Relaxed crystal structures

NdSc3Hf4O14 (R-3m), relaxed in r2SCAN:
{"group": "R-3m", "cell": {"a": 7.293, "c": 17.846}, "sites": [["Sc", "9d", 0.5, 0, 0.5], ["Nd", "3a", 0, 0, 0], ["Hf", "3b", 0, 0, 0.5], ["Hf", "9e", 0.5, 0, 0], ["O", "6c", 0, 0, 0.1355], ["O", "18h", 0.1439, 0.8561, 0.4471], ["O", "18h", 0.143, 0.857, 0.7003]]}

NdSc3Zr4O14 (R-3m), relaxed in r2SCAN:
{"group": "R-3m", "cell": {"a": 7.32, "c": 17.883}, "sites": [["Sc", "9d", 0.5, 0, 0.5], ["Nd", "3a", 0, 0, 0], ["Zr", "3b", 0, 0, 0.5], ["Zr", "9e", 0.5, 0, 0], ["O", "6c", 0, 0, 0.1356], ["O", "18h", 0.145, 0.855, 0.4476], ["O", "18h", 0.1443, 0.8557, 0.7013]]}

La3NdHf4O14 (R-3m), relaxed in r2SCAN:
{"group": "R-3m", "cell": {"a": 7.596, "c": 18.639}, "sites": [["La", "9d", 0.5, 0, 0.5], ["Nd", "3a", 0, 0, 0], ["Hf", "3b", 0, 0, 0.5], ["Hf", "9e", 0.5, 0, 0], ["O", "6c", 0, 0, 0.1238], ["O", "18h", 0.1369, 0.8631, 0.4434], ["O", "18h", 0.1379, 0.8621, 0.6931]]}
